Relaxed structures: P6/mmm TiB2(10-12) on Fm-3m TaN(100)

1 cell of TiB2(10-12) on 2 of TaN(100), with [1-210] along [011]; the film is strained by +2.5% and +0.9% in the plane and −0.2% along its normal. The learned potential PET-MAD placed the film on the substrate, for up to three pairs of terminations. DFT then relaxed up to 6 Å on each side of the interface, with the rest of the substrate held and the rest of the film rigid, and the same atoms of each slab alone.

The interface (16 B, 12 N, 12 Ta and 8 Ti atoms), relaxed in r2SCAN+rVV10:
48
Lattice="3.1032 0 0 0 6.2063 0 0 0 38.4" pbc="T T F"
N 2.826 3.003 7.44
N 2.826 6.106 7.44
Ta 1.272 1.448 7.802
Ta 1.272 4.551 7.802
Ta 2.865 3.025 9.727
Ta 2.865 6.128 9.727
N 1.314 1.476 9.978
N 1.314 4.58 9.978
N 2.802 3.011 11.982
N 2.802 6.114 11.982
Ta 1.259 1.462 12.193
Ta 1.259 4.565 12.193
Ta 3.027 0.09 14.19
Ta 3.044 3.142 14.159
N 1.479 4.725 14.404
N 1.486 1.604 14.466
N 2.977 3.074 16.421
N 2.999 0.045 16.453
Ta 1.437 4.571 16.601
Ta 1.406 1.623 16.716
N 1.441 4.841 18.637
Ta 2.996 3.284 18.694
N 1.445 1.544 18.787
Ta 2.995 6.139 19.403
Ti 1.437 2.05 20.827
B 1.439 5.985 21.232
B 2.991 0.544 21.66
Ti 2.99 4.404 22.048
B 2.99 2.075 22.567
B 1.438 2.838 22.985
Ti 1.439 0.451 23.451
B 1.438 4.32 23.909
B 2.99 5.065 24.355
Ti 2.989 2.719 24.816
B 2.989 0.366 25.274
B 1.437 1.117 25.723
Ti 1.438 4.981 26.187
B 1.437 2.619 26.637
B 2.989 3.372 27.086
Ti 2.989 1.016 27.559
B 2.988 4.878 28.003
B 1.437 5.64 28.458
Ti 1.437 3.232 28.878
B 1.436 0.941 29.445
B 2.989 1.698 29.863
Ti 2.988 5.488 30.277
B 2.99 3.279 30.666
B 1.438 4.051 30.949

The strained slab of P6/mmm TiB2(10-12) alone (16 B and 8 Ti atoms), relaxed in r2SCAN+rVV10:
24
Lattice="3.1032 0 0 0 6.2063 0 0 0 24" pbc="T T F"
Ti 1.336 1.894 6.955
B 1.336 5.841 7.37
B 2.888 0.33 7.633
Ti 2.888 4.253 8.212
B 2.888 1.89 8.63
B 1.336 2.65 9.08
Ti 1.336 0.3 9.588
B 1.336 4.154 10.016
B 2.888 4.901 10.47
Ti 2.888 2.545 10.918
B 2.888 0.192 11.394
B 1.336 0.94 11.837
Ti 1.337 4.803 12.301
B 1.336 2.441 12.75
B 2.888 3.193 13.2
Ti 2.887 0.838 13.672
B 2.887 4.7 14.116
B 1.335 5.462 14.571
Ti 1.336 3.054 14.992
B 1.335 0.763 15.559
B 2.888 1.52 15.977
Ti 2.887 5.31 16.391
B 2.888 3.101 16.779
B 1.337 3.873 17.062

The interface (16 B, 12 N, 12 Ta and 8 Ti atoms), relaxed in r2SCAN+rVV10:
48
Lattice="3.1032 0 0 0 6.2063 0 0 0 38.4" pbc="T T F"
N 2.826 3.003 7.511
N 2.826 6.106 7.511
Ta 1.272 1.448 7.872
Ta 1.272 4.551 7.872
Ta 2.865 3.025 9.797
Ta 2.865 6.128 9.797
N 1.314 1.476 10.049
N 1.314 4.58 10.049
N 2.802 3.011 12.052
N 2.802 6.114 12.052
Ta 1.259 1.462 12.263
Ta 1.259 4.565 12.263
Ta 2.909 3.109 14.263
Ta 2.919 6.113 14.263
N 1.36 1.52 14.437
N 1.366 4.611 14.594
N 2.905 3.039 16.51
N 2.903 6.164 16.487
Ta 1.346 1.535 16.67
Ta 1.342 4.587 16.873
N 1.351 1.51 18.623
Ta 2.899 5.984 18.729
N 1.347 4.378 19.193
Ta 2.895 2.797 19.988
B 2.897 0.623 20.792
B 1.345 1.3 21.187
Ti 1.345 5.221 21.354
B 1.345 2.856 21.916
B 2.896 3.644 22.272
Ti 2.896 1.306 22.898
B 2.896 5.144 23.248
B 1.345 5.887 23.723
Ti 1.345 3.565 24.169
B 1.344 1.191 24.663
B 2.896 1.952 25.111
Ti 2.896 5.797 25.551
B 2.896 3.452 26.016
B 1.344 4.197 26.461
Ti 1.344 1.847 26.924
B 1.343 5.696 27.389
B 2.895 0.248 27.822
Ti 2.895 4.091 28.259
B 2.894 1.748 28.762
B 1.343 2.503 29.216
Ti 1.343 0.119 29.644
B 1.343 4.044 30.245
B 2.896 4.77 30.479
Ti 2.893 2.441 30.922

The strained slab of P6/mmm TiB2(10-12) alone (16 B and 8 Ti atoms), relaxed in r2SCAN+rVV10:
24
Lattice="3.1032 0 0 0 6.2063 0 0 0 24" pbc="T T F"
B 2.88 0.538 6.946
B 1.328 1.294 7.24
Ti 1.328 5.281 7.601
B 1.328 2.883 8.015
B 2.88 3.643 8.433
Ti 2.88 1.338 9.006
B 2.88 5.141 9.409
B 1.328 5.901 9.874
Ti 1.328 3.558 10.315
B 1.328 1.207 10.793
B 2.88 1.959 11.24
Ti 2.88 5.808 11.698
B 2.88 3.461 12.159
B 1.328 4.207 12.605
Ti 1.328 1.857 13.067
B 1.327 5.705 13.533
B 2.879 0.258 13.965
Ti 2.879 4.101 14.402
B 2.878 1.758 14.905
B 1.327 2.513 15.36
Ti 1.327 0.129 15.787
B 1.327 4.054 16.388
B 2.88 4.78 16.622
Ti 2.877 2.451 17.066
